Relaxed surfaces of Ir2SnS2Te (P21)

Miller indices refer to the conventional cell with roughly a = 6.1 Å, b = 6.1 Å, c = 6.1 Å, beta = 90.3°. A slab's termination, or an adsorbate's site, needn't be the most stable one. Unless it was free, the lattice is the bulk crystal's, which may come from another functional.

A (001) slab (8 Ir, 8 S, 4 Sn and 4 Te atoms), relaxed in RPBE:
24
Lattice="6.1557 0 0 0 6.1515 0 0 0 25.1024" pbc="T T F"
S 2.174 0.812 7.116
S 0.777 3.946 7.304
Ir 2.799 2.986 7.863
Ir 0.133 6.066 8.045
Te 5.24 2.298 8.524
Sn 3.652 5.403 8.583
Sn 2.108 2.256 10.298
Te 0.536 5.316 10.392
Ir 5.791 2.999 11.105
Ir 2.916 6.054 11.148
S 5.073 0.68 11.775
S 3.514 3.763 11.781
S 1.949 0.687 13.322
S 0.39 3.756 13.328
Ir 2.547 2.978 13.954
Ir 5.828 6.075 13.997
Te 4.927 2.24 14.71
Sn 3.354 5.331 14.804
Sn 1.811 2.328 16.519
Te 0.223 5.374 16.578
Ir 5.33 2.99 17.057
Ir 2.663 6.062 17.24
S 4.686 0.87 17.798
S 3.289 3.888 17.987

A (001) slab with C added as an adsorbate (1 C, 8 Ir, 8 S, 4 Sn and 4 Te atoms), relaxed in RPBE with the first 16 atoms held:
25
Lattice="0 6.1515 0 -6.1557 0 0 0 0 25.1024" pbc="T T F"
S -3.981 0.812 5.866
S -5.379 3.946 6.054
Ir -3.356 2.986 6.613
Ir -6.023 6.066 6.795
Te -0.916 2.298 7.274
Sn -2.504 5.403 7.333
Sn -4.047 2.256 9.048
Te -5.62 5.316 9.142
Ir -0.365 2.999 9.855
Ir -3.24 6.054 9.898
S -1.083 0.68 10.525
S -2.642 3.763 10.531
S -4.207 0.687 12.072
S -5.766 3.756 12.078
Ir -3.609 2.978 12.704
Ir -0.328 6.075 12.747
Te -1.242 2.229 13.44
Sn -2.805 5.331 13.604
Sn -4.419 2.41 15.246
Te -5.847 5.5 15.315
Ir -0.939 3.014 15.797
Ir -3.336 0.018 16.124
C -1.906 1.438 16.422
S -3.003 3.944 16.832
S -1.914 0.668 17.923

A (001) slab with C added as an adsorbate (1 C, 8 Ir, 8 S, 4 Sn and 4 Te atoms), relaxed in RPBE with the first 16 atoms held:
25
Lattice="0 6.1515 0 -6.1557 0 0 0 0 25.1024" pbc="T T F"
S -3.981 0.812 5.866
S -5.379 3.946 6.054
Ir -3.356 2.986 6.613
Ir -6.023 6.066 6.795
Te -0.916 2.298 7.274
Sn -2.504 5.403 7.333
Sn -4.047 2.256 9.048
Te -5.62 5.316 9.142
Ir -0.365 2.999 9.855
Ir -3.24 6.054 9.898
S -1.083 0.68 10.525
S -2.642 3.763 10.531
S -4.207 0.687 12.072
S -5.766 3.756 12.078
Ir -3.609 2.978 12.704
Ir -0.328 6.075 12.747
Te -1.219 2.249 13.474
Sn -2.786 5.334 13.512
Te -5.923 5.381 15.297
Sn -4.21 2.51 15.388
Ir -0.881 2.995 15.878
Ir -3.444 5.96 15.996
C -2.729 4.087 16.472
S -1.469 0.819 16.602
S -1.887 3.834 17.933

A (001) slab with C added as an adsorbate (1 C, 8 Ir, 8 S, 4 Sn and 4 Te atoms), relaxed in RPBE with the first 16 atoms held:
25
Lattice="0 6.1515 0 -6.1557 0 0 0 0 25.1024" pbc="T T F"
S -3.981 0.812 5.866
S -5.379 3.946 6.054
Ir -3.356 2.986 6.613
Ir -6.023 6.066 6.795
Te -0.916 2.298 7.274
Sn -2.504 5.403 7.333
Sn -4.047 2.256 9.048
Te -5.62 5.316 9.142
Ir -0.365 2.999 9.855
Ir -3.24 6.054 9.898
S -1.083 0.68 10.525
S -2.642 3.763 10.531
S -4.207 0.687 12.072
S -5.766 3.756 12.078
Ir -3.609 2.978 12.704
Ir -0.328 6.075 12.747
Te -1.216 2.266 13.495
Sn -2.766 5.337 13.51
Sn -4.174 2.394 15.288
Te -5.76 5.492 15.36
Ir -3.32 6.142 15.961
Ir -0.478 3.127 16.379
S -1.282 0.836 16.687
S -2.729 3.965 16.685
C -5.816 3.328 17.877

A (001) slab with C added as an adsorbate (1 C, 8 Ir, 8 S, 4 Sn and 4 Te atoms), relaxed in RPBE with the first 16 atoms held:
25
Lattice="0 6.1515 0 -6.1557 0 0 0 0 25.1024" pbc="T T F"
S -3.981 0.812 5.866
S -5.379 3.946 6.054
Ir -3.356 2.986 6.613
Ir -6.023 6.066 6.795
Te -0.916 2.298 7.274
Sn -2.504 5.403 7.333
Sn -4.047 2.256 9.048
Te -5.62 5.316 9.142
Ir -0.365 2.999 9.855
Ir -3.24 6.054 9.898
S -1.083 0.68 10.525
S -2.642 3.763 10.531
S -4.207 0.687 12.072
S -5.766 3.756 12.078
Ir -3.609 2.978 12.704
Ir -0.328 6.075 12.747
Te -1.225 2.248 13.533
Sn -2.794 5.329 13.553
Sn -4.307 2.29 15.283
Te -5.901 5.372 15.253
Ir -0.696 3.034 15.897
Ir -3.437 5.996 16.072
S -2.834 3.836 16.746
C -2.055 0.74 16.88
S -0.925 1.481 17.77
